Relaxed structures: In0.5625Ga0.4375P/In0.5Ga0.5P on GaAs(110)

Each layer is strained to the substrate's lattice, and an alloy is one quasirandom cell.

A superlattice of the two layers (Ga30In34P64), relaxed in r2SCAN:
128
Lattice="7.9917 0 0 0 11.302 0 0 0 32.1468" pbc="T T T"
In 7.95 0.013 0.944
P 2.005 9.841 0.913
P 5.977 9.767 0.911
In 4.025 0.017 0.96
P 5.885 4.142 0.999
P 2.094 4.294 0.996
Ga 4.026 5.631 0.99
In 7.949 5.648 0.977
P 7.886 1.515 2.983
Ga 5.937 2.842 3.026
In 2.068 8.451 3.011
P 4.099 1.372 3.103
In 2.047 2.854 3.076
P 4.009 6.833 3.052
P 0.002 7.044 3.061
In 5.936 8.454 3.071
P 5.901 4.133 5.036
P 2.109 10.006 5.009
Ga 4.032 0.057 5.079
In 7.957 0.063 5.055
Ga 4.039 5.579 5.081
In 7.957 5.593 5.089
P 2.097 4.253 5.179
P 5.884 9.896 5.167
P 3.998 1.483 6.979
P 0.005 1.626 7.045
Ga 5.947 2.842 7.037
P 4.107 6.946 7.045
In 2.057 8.457 7.01
Ga 2.054 2.856 7.06
P 7.887 7.15 7.05
Ga 5.939 8.451 7.052
In 7.947 0.054 9.029
P 2.107 4.229 8.975
Ga 4.037 5.581 9.016
In 7.959 5.599 9.041
P 5.975 9.783 8.989
In 4.027 0.053 9.071
P 5.889 4.121 9.059
P 2.001 9.901 9.063
P 7.883 1.536 11.072
Ga 5.939 2.847 11.093
In 2.05 2.861 11.119
P 4.006 6.811 11.06
P 0.011 7.008 11.124
In 2.069 8.437 11.101
In 5.944 8.436 11.136
P 4.106 1.389 11.224
In 7.962 0.067 13.119
P 5.9 4.119 13.106
Ga 4.04 5.571 13.093
P 2.11 10.03 13.062
Ga 4.038 0.062 13.194
In 7.962 5.585 13.181
P 5.895 9.908 13.223
P 2.106 4.226 13.255
P 4.103 7.036 14.965
P 0.003 1.573 15.14
Ga 2.055 2.802 15.138
Ga 5.949 2.787 15.083
P 7.888 7.208 15.103
In 2.056 8.513 15.066
Ga 5.933 8.51 15.129
P 4.007 1.392 15.177
P 5.986 4.105 17.036
P 2.002 4.177 17.041
In 4.029 5.665 17.1
In 7.953 5.665 17.089
P 5.878 9.812 17.129
P 2.103 9.958 17.122
Ga 4.027 11.287 17.126
In 7.952 11.3 17.131
In 2.037 2.779 19.142
P 7.884 7.175 19.111
P 4.005 1.203 19.163
In 5.96 2.782 19.196
P 4.098 7.068 19.228
In 2.026 8.536 19.206
Ga 5.956 8.528 19.157
P 7.99 1.31 19.288
P 2.108 4.369 21.108
P 5.989 9.882 21.14
Ga 4.033 5.723 21.177
In 7.958 5.72 21.167
Ga 4.028 11.247 21.176
Ga 7.95 11.26 21.198
P 5.885 4.257 21.263
P 1.994 9.999 21.275
P 7.881 1.42 23.045
P 4.099 1.308 23.129
In 2.031 2.786 23.08
Ga 5.951 2.78 23.115
P 3.996 7.175 23.052
P 0.005 7.294 23.136
Ga 2.035 8.547 23.127
Ga 5.962 8.529 23.108
P 2.106 9.897 25.049
P 5.987 4.116 25.056
P 1.99 4.235 25.135
In 4.027 5.706 25.139
In 7.947 5.706 25.097
P 5.886 9.789 25.132
Ga 4.034 11.242 25.086
In 7.957 11.257 25.117
P 3.999 1.175 27.114
P 7.879 7.201 27.121
In 2.04 2.765 27.176
In 5.957 2.765 27.207
In 2.031 8.542 27.193
Ga 5.952 8.533 27.168
P 0.003 1.283 27.273
P 4.104 7.078 27.289
P 2.105 4.389 29.107
In 7.958 5.723 29.149
Ga 4.025 11.237 29.137
Ga 4.034 5.724 29.235
P 5.983 9.867 29.152
Ga 7.951 11.252 29.209
P 5.892 4.267 29.264
P 2 9.972 29.294
P 4.091 1.403 30.994
P 7.879 1.468 31.025
In 2.021 2.84 31.083
Ga 5.946 2.834 31.138
Ga 2.032 8.486 31.147
Ga 5.963 8.469 31.098
P 4.003 7.08 31.194
P 0 7.235 31.152
